Relaxed surfaces of Ag12Zn8IrAu7 (R3m)

Miller indices refer to the conventional cell with roughly a = 5.8 Å, c = 47.1 Å. A slab's termination, or an adsorbate's site, needn't be the most stable one. Unless it was free, the lattice is the bulk crystal's, which may come from another functional.

A (0001) slab (12 Ag, 7 Au, 1 Ir and 8 Zn atoms), relaxed in r2SCAN with the first 11 atoms held:
28
Lattice="5.8075 0 0 -2.9038 5.0295 0 0 0 27.7138" pbc="T T F"
Ag 0 1.679 11.489
Ag 2.904 1.676 11.503
Ag -1.45 4.19 11.489
Ag 1.45 4.19 11.489
Ag 0 0 13.873
Ag -1.446 2.518 13.878
Ag 1.446 2.518 13.878
Ag 0 5.022 13.878
Ag 1.453 0.839 16.247
Ag 4.355 0.839 16.247
Ag 2.904 3.352 16.247
Au 0 0 7.247
Au -1.451 2.515 7.249
Au 1.451 2.515 7.249
Au 0 5.029 7.249
Zn 1.454 0.839 9.358
Zn 4.354 0.839 9.358
Zn 0 3.353 9.359
Zn 2.904 3.351 9.358
Ag 0 3.353 16.299
Zn 0 1.657 18.407
Zn 2.904 1.676 18.422
Zn -1.469 4.201 18.407
Zn 1.469 4.201 18.407
Ir 0 0 20.285
Au 2.904 0 20.514
Au -1.452 2.515 20.514
Au 1.452 2.515 20.514

A (0001) slab (12 Ag, 7 Au, 1 Ir and 8 Zn atoms), relaxed in r2SCAN with the first 11 atoms held:
28
Lattice="5.8075 0 0 -2.9038 5.0295 0 0 0 27.7433" pbc="T T F"
Au 0 1.676 11.467
Au -1.452 4.191 11.467
Au 1.452 4.191 11.467
Au 2.904 0.017 13.866
Au 1.467 2.506 13.866
Au 4.341 2.506 13.866
Au 0 0 13.956
Zn 1.467 0.847 16.011
Zn 4.341 0.847 16.011
Zn 2.904 3.336 16.011
Zn 0 3.353 15.977
Ag 2.904 0.008 7.223
Ag 1.459 2.511 7.223
Ag 4.349 2.511 7.223
Ag 0 0 7.373
Zn 0 3.353 9.35
Zn 1.501 0.867 9.412
Zn 4.306 0.867 9.412
Zn 2.904 3.296 9.412
Ir 2.904 1.676 11.373
Ag 0 1.679 18.141
Ag -1.45 4.19 18.141
Ag 1.45 4.19 18.141
Ag 2.904 1.676 18.151
Ag 0 0 20.505
Ag -1.45 2.516 20.507
Ag 1.45 2.516 20.507
Ag 0 5.028 20.507

A (01-12) slab (36 Ag, 21 Au, 3 Ir and 24 Zn atoms), relaxed in r2SCAN with the first 36 atoms held:
84
Lattice="5.8075 0 0 0 16.0664 0 0 0 28.8519" pbc="T T F"
Zn 1.406 4.292 11.408
Zn 4.402 4.292 11.408
Ag 0 1.97 11.798
Ag 2.904 2.052 11.814
Ag 1.458 15.545 12.119
Ag 4.349 15.545 12.119
Ag 0 13.047 12.447
Ag 2.904 13.033 12.442
Zn 1.437 10.763 12.808
Zn 4.37 10.763 12.808
Au 0 8.492 13.171
Au 2.904 8.577 13.207
Au 1.452 5.968 13.507
Au 4.355 5.968 13.507
Zn 0 3.724 13.886
Zn 2.904 3.751 13.946
Ag 1.451 1.445 14.256
Ag 4.357 1.445 14.256
Ag 0 15.018 14.589
Ag 2.904 15.015 14.581
Ag 1.45 12.508 14.904
Ag 4.357 12.508 14.904
Zn 0 10.204 15.268
Zn 2.904 10.233 15.292
Au 1.467 7.962 15.656
Au 4.341 7.962 15.656
Ir 2.904 5.344 15.945
Au 0 5.443 15.967
Zn 1.498 3.243 16.327
Zn 4.309 3.243 16.327
Ag 2.904 0.92 16.717
Ag 0 1.002 16.733
Ag 1.446 14.495 17.037
Ag 4.362 14.495 17.037
Ag 0 11.984 17.36
Ag 2.904 11.998 17.365
Ag 1.451 0.295 7.361
Ag 4.356 0.295 7.361
Ag 2.904 13.909 7.54
Ag 0 13.899 7.553
Zn 1.468 11.651 7.778
Zn 4.339 11.651 7.778
Au 2.904 9.481 8.132
Au 0 9.531 8.172
Au 1.456 7.016 8.632
Au 4.352 7.016 8.632
Zn 2.904 4.8 8.667
Zn 0 4.822 9.044
Ag 1.458 2.561 9.206
Ag 4.349 2.561 9.206
Ag 0 0.014 9.721
Ag 2.904 0.023 9.734
Ag 1.454 13.5 10.002
Ag 4.353 13.5 10.002
Zn 2.904 11.203 10.339
Zn 0 11.231 10.351
Au 1.438 9.01 10.747
Au 4.369 9.01 10.747
Ir 0 6.405 11.086
Au 2.904 6.481 11.079
Zn 1.465 9.725 17.695
Zn 4.343 9.725 17.695
Au 2.904 7.516 18.118
Au 0 7.579 18.154
Au 1.488 4.976 18.359
Au 4.319 4.976 18.359
Zn 0 2.728 18.851
Zn 2.904 2.721 18.873
Ag 1.46 0.387 19.126
Ag 4.348 0.387 19.126
Ag 0 13.939 19.551
Ag 2.904 13.94 19.562
Ag 1.451 11.361 19.861
Ag 4.357 11.361 19.861
Zn 2.904 9.121 20.42
Zn 0 9.136 20.454
Ir 0 4.485 20.644
Au 1.435 6.934 20.675
Au 4.373 6.934 20.675
Au 2.904 4.508 20.943
Ag 0 0.193 21.494
Ag 2.904 0.392 21.518
Zn 1.336 2.528 21.485
Zn 4.471 2.528 21.485

A (01-15) slab (36 Ag, 21 Au, 3 Ir and 24 Zn atoms), relaxed in r2SCAN with the first 32 atoms held:
84
Lattice="5.8075 0 0 2.9038 17.8088 0 0 0 27.3309" pbc="T T F"
Ag 4.354 12.941 11.256
Ag 7.261 12.941 11.256
Ag 2.904 15.44 11.646
Ag 5.808 15.439 11.637
Ag 1.451 0.12 12.015
Ag 4.357 0.12 12.015
Zn 5.808 2.413 12.289
Zn 2.904 2.422 12.354
Au 1.452 4.674 12.545
Au 4.355 4.674 12.545
Au 5.808 7.193 12.919
Au 2.904 7.264 12.977
Zn 4.37 9.476 13.197
Zn 7.245 9.476 13.197
Ag 2.904 11.759 13.472
Ag 5.808 11.771 13.481
Ag 4.349 14.262 13.855
Ag 7.266 14.262 13.855
Ag 5.808 16.745 14.235
Ag 2.904 16.819 14.273
Zn 1.498 1.276 14.502
Zn 4.309 1.276 14.502
Ir 2.904 3.401 14.716
Au 5.808 3.49 14.764
Au 1.467 5.997 15.161
Au 4.341 5.997 15.161
Zn 2.904 8.28 15.438
Zn 5.808 8.259 15.407
Ag 4.357 10.574 15.693
Ag 7.258 10.574 15.693
Ag 2.904 13.072 16.075
Ag 5.808 13.073 16.084
Ag 2.904 0.191 7.413
Ag 5.808 0.187 7.373
Zn 2.904 4.996 7.546
Ag 1.462 2.699 7.568
Ag 4.346 2.699 7.568
Zn 5.808 4.909 7.929
Au 1.455 7.116 8.145
Au 4.352 7.116 8.145
Au 2.904 9.617 8.342
Au 5.808 9.658 8.402
Zn 4.335 11.803 8.628
Zn 7.28 11.803 8.628
Ag 2.904 14.068 9.004
Ag 5.808 14.053 9.01
Ag 4.355 16.547 9.378
Ag 7.261 16.547 9.378
Ag 5.808 1.355 9.844
Ag 2.904 1.46 9.873
Zn 1.413 3.719 10.067
Zn 4.394 3.719 10.067
Ir 5.808 5.828 10.348
Au 2.904 5.905 10.36
Au 1.436 8.416 10.738
Au 4.371 8.416 10.738
Zn 2.904 10.635 10.945
Zn 5.808 10.657 10.967
Ag 4.363 15.587 16.446
Ag 7.252 15.587 16.446
Zn 5.808 0.09 16.688
Zn 2.904 0.072 16.778
Au 1.487 2.373 16.945
Au 4.321 2.373 16.945
Au 2.904 4.908 17.449
Au 5.808 4.95 17.509
Zn 1.451 7.18 17.506
Zn 4.356 7.18 17.506
Ag 2.904 9.428 18.076
Ag 5.808 9.429 18.07
Ag 4.361 11.939 18.283
Ag 7.254 11.939 18.283
Ag 2.904 14.421 18.667
Ag 5.808 14.514 18.694
Ir 5.808 1.066 18.949
Zn 4.255 16.737 19.111
Zn 7.36 16.737 19.111
Au 2.904 0.996 19.273
Au 1.433 3.393 19.685
Au 4.374 3.393 19.685
Ag 1.455 7.717 20.029
Ag 4.352 7.717 20.029
Zn 2.904 5.489 20.191
Zn 5.808 5.498 20.228

A (10-11) slab (36 Ag, 21 Au, 3 Ir and 24 Zn atoms), relaxed in r2SCAN with the first 40 atoms held:
84
Lattice="5.8075 0 0 -2.9038 15.8018 0 0 0 29.7322" pbc="T T F"
Zn 1.406 4.623 11.436
Zn 4.402 4.623 11.436
Au 0 9.163 11.804
Au 2.904 9.254 11.812
Ag -1.45 13.518 12.201
Ag 1.45 13.518 12.201
Ag 0 2.537 12.53
Ag 2.904 2.619 12.52
Au 1.452 6.868 12.909
Au 4.355 6.868 12.909
Zn 0 11.442 13.265
Zn 2.904 11.477 13.278
Ag 1.458 0.269 13.61
Ag 4.349 0.269 13.61
Zn 0 4.854 13.968
Zn 2.904 4.898 14.017
Au -1.467 9.432 14.331
Au 1.467 9.432 14.331
Ag 0 13.785 14.699
Ag 2.904 13.799 14.699
Ag 1.451 2.803 15.029
Ag 4.357 2.803 15.029
Ir 2.904 7.034 15.421
Au 0 7.135 15.41
Zn -1.467 11.741 15.753
Zn 1.467 11.741 15.753
Ag 0 0.537 16.122
Ag 2.904 0.531 16.115
Zn 1.498 5.156 16.437
Zn 4.309 5.156 16.437
Au 2.904 9.696 16.805
Au 0 9.788 16.813
Ag -1.454 14.052 17.202
Ag 1.454 14.052 17.202
Ag 2.904 3.07 17.531
Ag 0 3.153 17.521
Au 1.452 7.402 17.911
Au 4.356 7.402 17.911
Zn 0 12.011 18.279
Zn 2.904 11.976 18.266
Ag -1.457 12.777 7.388
Ag 1.457 12.777 7.388
Zn 0 10.658 8.021
Au 1.482 6.148 8.118
Au 4.325 6.148 8.118
Zn 2.904 10.65 8.055
Zn 2.904 4.016 8.506
Ag -1.452 15.425 8.676
Ag 1.452 15.425 8.676
Zn 0 4.276 9.102
Au -1.429 8.822 9.164
Au 1.429 8.822 9.164
Ag 0 13.203 9.756
Ag 2.904 13.198 9.765
Ag 1.467 2.238 9.898
Ag 4.341 2.238 9.898
Ir 0 6.544 10.484
Au 2.904 6.68 10.492
Zn -1.43 11.142 10.747
Zn 1.43 11.142 10.747
Ag 0 0.037 11.115
Ag 2.904 0.04 11.128
Ag 1.448 0.731 18.618
Ag 4.36 0.731 18.618
Zn 0 5.477 19.085
Zn 2.904 5.486 19.072
Au -1.454 9.979 19.281
Au 1.454 9.979 19.281
Ag 2.904 14.265 19.85
Ag 0 14.296 19.855
Ag 1.459 3.354 19.956
Ag 4.349 3.354 19.956
Ir 0 7.697 20.319
Au 2.904 7.78 20.59
Ag 0 1.128 21.041
Zn -1.385 12.36 21.04
Zn 1.385 12.36 21.04
Ag 2.904 1.146 21.056
Zn 1.33 6.09 21.706
Zn 4.478 6.09 21.706
Au 0 10.191 21.707
Au 2.904 10.422 21.75
Ag 0 3.83 22.301
Ag 2.904 4.031 22.26
